Relaxed point defects in Cs2GeSb2 (Ibam)

Each is one defect in a periodic cell, named by the atoms that it adds and removes. Nearby atoms may have rearranged, and its site needn't be the most stable one. Unless it was free, the lattice is the bulk crystal's, which may come from another functional.

Cs in place of one Sb atom (Cs21Ge10Sb19, charge +4), relaxed in r2SCAN:
50
Lattice="-4.0248 7.7167 10.812 4.0248 7.7167 -10.812 -12.0744 7.7167 -3.604" pbc="T T T"
Ge -8.251 15.762 -12.293
Sb -9.24 13.833 -10.9
Cs -1.395 9.924 -10.787
Cs -5.19 13.197 -10.45
Ge -7.987 15.291 -8.95
Sb -2.768 9.248 -7.229
Cs -6.634 9.867 -7.232
Cs -2.587 13.231 -7.186
Cs -10.715 13.293 -7.18
Sb -9.273 16.89 -7.231
Sb -6.684 13.86 -7.146
Cs 1.122 9.894 -6.964
Ge -4.027 7.732 -5.421
Ge -8.005 15.394 -5.408
Cs -10.913 16.994 -3.682
Sb -2.674 6.285 -3.586
Sb -5.375 9.196 -3.616
Cs -1.504 9.902 -3.599
Cs -9.258 10.02 -3.622
Cs -5.353 13.286 -3.592
Sb -9.221 13.823 -3.621
Sb -6.924 17.064 -3.644
Cs -10.762 20.944 -3.553
Sb -1.142 13.807 -3.495
Ge -4.034 7.776 -1.793
Ge -8.041 15.455 -1.826
Cs -1.417 5.551 -0.055
Cs -10.62 13.32 -0.079
Sb -9.329 16.98 -0.06
Cs -13.348 17.524 -0.105
Sb -0.993 1.61 -0.013
Sb -5.323 6.251 0.005
Sb -2.817 9.34 0.022
Cs -6.66 9.953 -0.013
Cs -2.946 13.484 0.029
Sb -6.785 13.947 -0.018
Sb -10.858 9.33 0.163
Ge -3.995 7.718 1.794
Ge -8.069 15.456 1.782
Cs -13.2 13.164 3.23
Sb -2.661 6.126 3.506
Cs -5.452 13.241 3.635
Sb -9.319 13.911 3.589
Sb -5.205 9.173 3.691
Cs -9.331 9.873 3.66
Ge -3.932 7.526 5.355
Sb -2.779 9.302 7.023
Cs -6.866 9.982 7.054
Cs -10.361 13.175 7.197
Ge -4.147 8.01 8.712

Cs in place of one Sb atom (Cs21Ge10Sb19, charge +1, atomic moments summing to 0.4 μB), relaxed in r2SCAN:
50
Lattice="-4.0248 7.7167 10.812 4.0248 7.7167 -10.812 -12.0744 7.7167 -3.604" pbc="T T T"
Ge -7.724 15.249 -12.5
Cs -1.283 9.891 -10.786
Sb -9.304 13.895 -10.759
Cs -5.331 13.24 -10.505
Ge -8.11 15.413 -8.913
Sb -2.726 9.249 -7.189
Cs 1.383 9.779 -7.192
Cs -6.605 9.87 -7.154
Cs -10.662 13.059 -7.183
Cs -2.596 13.272 -7.181
Sb -6.784 13.913 -7.117
Sb -9.492 16.849 -7.087
Ge -3.997 7.738 -5.377
Ge -8.086 15.408 -5.338
Cs -10.668 21.334 -4.546
Sb -2.646 6.299 -3.564
Sb -5.365 9.22 -3.592
Cs -1.435 9.972 -3.62
Cs -5.377 13.29 -3.576
Sb -1.373 14.041 -3.557
Sb -6.928 17.038 -3.564
Cs -6.417 5.518 -3.538
Cs -9.475 9.947 -3.462
Sb -9.239 13.812 -3.532
Cs -10.862 17.149 -3.486
Ge -4.01 7.779 -1.782
Ge -8.018 15.422 -1.741
Cs -10.544 13.235 -0.106
Cs -1.439 5.445 -0.04
Sb -5.319 6.265 0.011
Sb -2.754 9.307 0.019
Sb -6.697 13.93 0.048
Sb -9.306 16.932 0.046
Cs -6.675 9.911 0.073
Cs -2.761 13.418 0.108
Cs -13.415 17.609 0.069
Sb -1.156 1.469 0.201
Sb -10.839 9.266 0.157
Ge -3.994 7.747 1.811
Ge -8.011 15.419 1.844
Cs -13.07 12.952 2.918
Sb -2.687 6.15 3.507
Cs -9.522 9.833 3.549
Sb -5.204 9.218 3.673
Cs -5.324 13.301 3.669
Sb -9.251 13.86 3.653
Sb -14.46 16.641 3.67
Ge -3.886 7.617 5.421
Cs -7.141 10.142 6.687
Ge -4.712 8.602 8.536

Cs in place of one Sb atom (Cs21Ge10Sb19, charge +3, atomic moments summing to 0.4 μB), relaxed in r2SCAN:
50
Lattice="-4.0248 7.7167 10.812 4.0248 7.7167 -10.812 -12.0744 7.7167 -3.604" pbc="T T T"
Ge -8.108 15.756 -12.321
Sb -9.261 13.923 -10.874
Cs -1.387 9.909 -10.803
Cs -5.215 13.26 -10.464
Ge -7.998 15.346 -8.927
Sb -2.731 9.236 -7.238
Cs -6.635 9.88 -7.233
Cs -2.576 13.224 -7.182
Cs -10.697 13.289 -7.196
Sb -9.303 16.901 -7.181
Sb -6.704 13.877 -7.14
Cs 1.219 9.921 -7.044
Ge -4.013 7.741 -5.424
Ge -8.016 15.386 -5.38
Sb -2.649 6.287 -3.607
Sb -5.368 9.212 -3.63
Cs -9.341 9.94 -3.627
Cs -1.466 9.946 -3.64
Cs -5.33 13.283 -3.601
Sb -9.192 13.759 -3.6
Cs -10.911 16.918 -3.635
Sb -6.896 17.029 -3.607
Sb -1.177 13.921 -3.546
Cs -11.061 20.784 -3.521
Ge -4.015 7.775 -1.83
Ge -8.049 15.426 -1.81
Cs -1.423 5.495 -0.053
Sb -9.333 16.983 -0.057
Sb -1.077 1.471 -0.03
Sb -5.304 6.245 -0.036
Sb -2.8 9.335 -0.015
Cs -6.672 9.93 -0.011
Cs -10.643 13.333 -0.043
Cs -2.999 13.454 0.012
Sb -6.813 13.92 0
Sb -10.821 9.379 0.228
Ge -4.015 7.733 1.763
Ge -8.069 15.461 1.787
Cs -13.26 13.231 3.245
Sb -2.677 6.189 3.497
Cs -1.351 9.886 3.498
Sb -5.293 9.177 3.617
Cs -5.446 13.235 3.65
Sb -9.32 13.925 3.595
Cs -9.349 9.882 3.734
Ge -3.948 7.629 5.333
Sb -2.706 9.352 6.987
Cs -6.71 9.938 7.103
Cs -10.366 13.172 7.185
Ge -3.894 7.918 8.773

Ge in place of one Sb atom (Cs20Ge11Sb19, charge -1), relaxed in r2SCAN:
50
Lattice="-4.0248 7.7167 10.812 4.0248 7.7167 -10.812 -12.0744 7.7167 -3.604" pbc="T T T"
Ge -7.974 15.36 -12.713
Cs -5.444 13.292 -10.954
Cs -1.373 9.874 -10.814
Sb -9.312 13.91 -10.834
Ge -8.034 15.444 -9.041
Cs 1.444 9.86 -7.258
Sb -2.737 9.229 -7.212
Cs -6.685 9.889 -7.224
Cs -10.664 13.267 -7.24
Cs -2.632 13.284 -7.203
Sb -6.745 13.922 -7.223
Sb -9.332 16.96 -7.218
Ge -4.019 7.721 -5.398
Ge -8.049 15.435 -5.423
Sb -2.723 6.19 -3.611
Sb -5.321 9.243 -3.608
Cs -9.468 9.818 -3.611
Cs -1.367 9.904 -3.608
Cs -5.4 13.276 -3.601
Sb -9.346 13.931 -3.606
Sb -1.276 13.909 -3.589
Sb -6.767 16.946 -3.602
Cs -10.679 17.692 -3.617
Ge -10.84 21.641 -3.612
Ge -4.022 7.711 -1.816
Ge -8.061 15.435 -1.797
Sb -1.306 1.501 -0.002
Cs -1.385 5.54 0.009
Sb -5.313 6.199 -0.011
Sb -10.766 9.25 -0.013
Sb -2.744 9.22 -0.009
Cs -6.683 9.873 -0.011
Cs -10.716 13.257 0.004
Cs -2.625 13.274 -0.007
Sb -6.765 13.909 -0.002
Sb -9.349 16.961 -0.003
Ge -4.025 7.713 1.809
Ge -8.053 15.437 1.791
Sb -2.739 6.2 3.622
Sb -5.312 9.242 3.602
Cs -9.429 9.882 3.58
Cs -1.391 9.894 3.621
Cs -5.384 13.274 3.609
Sb -9.329 13.93 3.605
Cs -13.494 13.301 3.758
Ge -4.021 7.728 5.434
Sb -2.733 9.259 7.213
Cs -6.621 9.852 7.248
Cs -10.732 13.278 7.2
Ge -3.957 7.644 9.102

Ge in place of one Cs atom (Cs19Ge11Sb20, charge +1), loosely relaxed in r2SCAN:
50
Lattice="-4.0248 7.7167 10.812 4.0248 7.7167 -10.812 -12.0744 7.7167 -3.604" pbc="T T T"
Ge -8.251 15.359 -12.546
Cs -1.385 9.968 -10.835
Cs -5.371 13.276 -10.736
Sb -9.383 13.794 -10.745
Ge -8.054 15.347 -9.003
Sb -9.309 16.935 -7.275
Sb -2.767 9.272 -7.22
Cs -2.675 13.268 -7.223
Sb -6.772 13.882 -7.208
Cs 1.258 9.876 -7.132
Cs -6.815 9.848 -6.962
Cs -10.712 13.173 -7.008
Ge -3.973 7.698 -5.424
Ge -7.992 15.484 -5.424
Sb -6.664 16.994 -3.654
Sb -2.67 6.183 -3.613
Sb -5.215 9.249 -3.637
Cs -1.333 9.843 -3.598
Cs -5.421 13.216 -3.609
Sb -1.291 13.89 -3.592
Sb -9.247 13.967 -3.619
Cs -10.601 17.651 -3.615
Sb -10.626 21.861 -3.544
Ge -10.117 9.115 -2.856
Ge -3.989 7.716 -1.837
Ge -7.975 15.505 -1.83
Cs -6.86 9.885 -0.319
Sb -10.948 9.342 -0.076
Cs -10.584 13.288 -0.116
Cs -2.665 13.262 -0.063
Sb -0.765 1.717 -0.042
Cs -1.355 5.686 0.032
Sb -5.332 6.236 -0.041
Sb -2.799 9.277 -0.009
Sb -6.672 14 -0.024
Sb -9.302 17.005 -0.03
Cs -13.404 17.502 -0.018
Ge -4.058 7.724 1.779
Ge -8.034 15.48 1.771
Cs -9.392 9.891 3.532
Cs -13.372 13.27 3.456
Sb -2.772 6.168 3.571
Sb -5.323 9.228 3.579
Cs -5.436 13.253 3.569
Sb -9.316 13.939 3.562
Ge -4.042 7.695 5.37
Sb -2.708 9.212 7.142
Cs -6.653 9.918 7.088
Cs -10.626 13.328 7.157
Ge -3.939 7.696 8.897

Sb in place of one Ge atom (Cs48Ge23Sb49, charge +1), relaxed in r2SCAN:
120
Lattice="12.0744 7.7167 -10.812 -12.0744 7.7167 -10.812 -8.0496 15.4334 7.208" pbc="T T T"
Sb 0 15.431 -19.825
Cs 2.725 13.228 -17.929
Sb -1.279 13.832 -17.892
Cs -2.72 17.635 -17.933
Ge -4.024 23.152 -16.221
Ge 0.003 15.434 -16.137
Cs 5.426 13.262 -14.39
Sb -6.766 13.904 -14.412
Sb 1.275 13.898 -14.385
Sb -1.273 16.975 -14.392
Cs -5.43 17.607 -14.394
Cs -1.374 21.009 -14.409
Sb -5.289 21.617 -14.417
Cs -6.684 25.252 -14.414
Cs -2.695 13.259 -14.303
Ge -8.051 15.433 -12.617
Ge -0.002 15.437 -12.585
Ge -4.024 23.151 -12.612
Cs -9.35 9.92 -10.903
Sb -5.313 9.245 -10.812
Sb 2.742 9.236 -10.815
Cs -1.377 9.872 -10.808
Cs 6.636 9.9 -10.817
Cs -5.403 13.275 -10.804
Cs 2.66 13.266 -10.773
Sb -9.335 13.911 -10.816
Sb -1.275 13.912 -10.797
Sb 6.767 13.91 -10.807
Sb -6.772 16.955 -10.815
Sb 1.28 16.962 -10.803
Cs -10.695 17.601 -10.819
Cs -2.661 17.602 -10.777
Cs -6.671 20.985 -10.81
Cs 1.361 20.99 -10.844
Sb -10.804 21.618 -10.804
Sb -2.741 21.629 -10.811
Sb -5.313 24.676 -10.815
Cs -9.411 25.257 -10.808
Ge -4.03 7.718 -9.009
Ge 4.029 7.715 -9.014
Ge -8.049 15.433 -9.013
Ge 0.004 15.437 -8.993
Ge -12.077 23.155 -9.01
Ge -4.027 23.152 -9.015
Cs 6.638 5.534 -7.204
Cs -1.376 5.562 -7.21
Sb -5.307 6.19 -7.204
Sb 2.742 6.199 -7.212
Sb -2.743 9.235 -7.207
Sb 5.311 9.237 -7.21
Cs -6.634 9.899 -7.203
Cs 1.379 9.876 -7.21
Cs -10.714 13.324 -7.219
Cs -2.648 13.272 -7.193
Cs 5.397 13.275 -7.203
Sb -14.814 13.909 -7.204
Sb -6.771 13.906 -7.211
Sb 1.278 13.905 -7.199
Sb -9.32 16.967 -7.215
Sb -1.278 16.963 -7.201
Sb 6.766 16.958 -7.211
Cs -13.45 17.598 -7.211
Cs -5.406 17.594 -7.212
Cs 2.663 17.579 -7.2
Cs -9.429 20.988 -7.204
Cs -1.405 20.981 -7.231
Sb -13.354 21.631 -7.207
Sb -5.302 21.632 -7.207
Sb 2.752 21.617 -7.234
Sb -10.788 24.671 -7.204
Sb -2.744 24.676 -7.215
Cs -14.699 25.323 -7.231
Cs -6.679 25.294 -7.203
Sb -10.788 9.312 -7.087
Ge -4.025 7.716 -5.404
Ge 4.031 7.711 -5.407
Ge -8.051 15.432 -5.414
Ge 0 15.434 -5.399
Ge -12.076 23.153 -5.403
Ge -4.018 23.152 -5.406
Cs 1.301 20.945 -3.692
Sb -18.837 21.542 -3.726
Cs 1.371 5.573 -3.615
Sb -2.738 6.195 -3.603
Sb -5.308 9.238 -3.604
Sb 2.746 9.236 -3.611
Cs -1.379 9.878 -3.604
Cs -5.395 13.269 -3.617
Cs 2.648 13.266 -3.594
Sb -9.333 13.905 -3.611
Sb -1.277 13.912 -3.597
Sb -14.821 16.959 -3.605
Sb -6.771 16.956 -3.614
Sb 1.285 16.956 -3.599
Cs -10.7 17.597 -3.622
Cs -2.655 17.59 -3.602
Cs -14.683 20.966 -3.609
Cs -6.671 20.99 -3.605
Sb -10.791 21.635 -3.599
Sb -2.735 21.624 -3.606
Cs -9.375 9.893 -3.496
Ge -4.026 7.715 -1.801
Ge -8.047 15.43 -1.819
Ge 0.001 15.432 -1.796
Sb -1.282 1.602 -0.128
Cs -1.364 5.61 0.003
Sb -2.759 9.248 0.002
Cs -6.661 9.872 0.004
Cs -2.633 13.27 -0.007
Sb -6.772 13.902 -0.013
Sb -9.327 16.959 -0.02
Sb -1.285 16.959 -0.002
Cs -13.453 17.591 -0.012
Cs -5.389 17.6 -0.04
Ge -4.025 7.715 1.805
Ge -8.052 15.432 1.768
Cs -5.351 13.256 3.493
Cs -10.745 17.609 3.49
Sb -6.78 16.966 3.576
Ge -8.046 15.429 5.332

One Cs vacancy (Cs47Ge24Sb48, charge -1), relaxed in r2SCAN:
119
Lattice="12.0744 7.7167 -10.812 -12.0744 7.7167 -10.812 -8.0496 15.4334 7.208" pbc="T T T"
Ge 0.032 15.458 -19.831
Cs 2.646 13.299 -18.043
Sb -1.286 13.913 -18.03
Cs -2.632 17.584 -18.044
Ge -0.009 15.429 -16.221
Ge -4.016 23.159 -16.218
Cs -2.642 13.27 -14.422
Cs 5.414 13.279 -14.434
Sb -6.741 13.935 -14.419
Sb 1.281 13.906 -14.406
Sb -1.291 16.95 -14.405
Cs -5.393 17.6 -14.42
Cs -1.362 20.994 -14.425
Sb -5.3 21.637 -14.415
Cs -6.665 25.332 -14.421
Ge -0.001 15.43 -12.609
Ge -8.03 15.454 -12.611
Ge -4.017 23.161 -12.615
Sb 2.765 9.242 -10.811
Sb 10.786 9.225 -10.814
Sb -5.151 9.263 -10.813
Cs -1.325 9.87 -10.814
Cs 6.694 9.866 -10.813
Cs -5.433 13.23 -10.811
Cs 2.653 13.279 -10.816
Sb -9.292 13.929 -10.811
Sb -1.283 13.913 -10.798
Sb 6.79 13.904 -10.813
Sb -6.735 16.976 -10.815
Sb 1.289 16.953 -10.809
Cs -10.681 17.593 -10.813
Cs -2.641 17.59 -10.811
Cs -6.668 20.999 -10.814
Cs 1.39 20.984 -10.805
Sb -10.778 21.631 -10.805
Sb -2.737 21.633 -10.811
Sb -5.297 24.681 -10.809
Cs -9.427 25.318 -10.821
Ge -3.951 7.705 -9.012
Ge 4.036 7.714 -9.002
Ge 0.007 15.434 -9.003
Ge -8.03 15.457 -9.015
Ge -12.065 23.16 -9.002
Ge -4.016 23.155 -9.007
Cs -6.802 9.849 -7.447
Cs -10.642 13.212 -7.29
Cs -1.362 5.561 -7.176
Cs 6.682 5.55 -7.187
Sb -5.267 6.19 -7.216
Sb 2.75 6.192 -7.201
Sb -10.803 9.239 -7.185
Sb 5.319 9.245 -7.211
Sb -2.73 9.252 -7.2
Cs 1.385 9.875 -7.199
Cs -2.652 13.27 -7.205
Cs 5.412 13.272 -7.211
Sb -14.804 13.911 -7.202
Sb -6.74 13.932 -7.211
Sb 1.29 13.909 -7.201
Sb -9.333 16.963 -7.208
Sb -1.279 16.954 -7.2
Sb 6.779 16.96 -7.215
Cs -13.44 17.599 -7.202
Cs -5.398 17.596 -7.209
Cs 2.648 17.604 -7.206
Cs -9.423 21.003 -7.217
Cs -1.359 20.996 -7.201
Sb -13.324 21.623 -7.196
Sb -5.297 21.627 -7.207
Sb 2.741 21.629 -7.196
Sb -10.78 24.685 -7.214
Sb -2.734 24.679 -7.206
Cs -6.666 25.319 -7.217
Cs -14.85 25.283 -6.976
Ge -4.007 7.723 -5.409
Ge 4.035 7.721 -5.407
Ge -8.044 15.437 -5.413
Ge 0.006 15.43 -5.398
Ge -12.001 23.135 -5.402
Ge -4.012 23.15 -5.406
Sb -2.72 6.189 -3.604
Sb -5.288 9.247 -3.616
Sb 2.744 9.24 -3.612
Cs -9.421 9.868 -3.632
Cs -1.363 9.865 -3.598
Cs -5.408 13.256 -3.62
Cs 2.65 13.277 -3.598
Sb -9.328 13.907 -3.62
Sb -1.277 13.907 -3.597
Sb -14.815 16.975 -3.605
Sb -6.759 16.953 -3.606
Sb 1.287 16.954 -3.598
Cs -10.692 17.587 -3.609
Cs -2.642 17.592 -3.591
Cs -6.661 20.979 -3.594
Cs 1.404 20.997 -3.601
Cs -14.761 21.114 -3.603
Sb -18.837 21.633 -3.601
Sb -10.726 21.602 -3.601
Sb -2.737 21.625 -3.6
Cs 1.435 5.489 -3.516
Ge -4.008 7.713 -1.81
Ge -8.044 15.422 -1.809
Ge 0.006 15.433 -1.791
Cs -1.328 5.522 0.002
Sb -2.722 9.229 -0.003
Cs -6.658 9.876 -0.014
Cs -2.646 13.275 0.02
Sb -6.765 13.895 -0.008
Sb -9.338 16.944 -0.016
Sb -1.273 16.963 0.013
Cs -13.439 17.608 -0.006
Cs -5.398 17.577 0.025
Ge -4.007 7.713 1.801
Ge -8.057 15.422 1.801
Cs -5.404 13.29 3.629
Sb -6.778 16.946 3.578
Cs -10.679 17.589 3.622
Ge -8.015 15.453 5.417
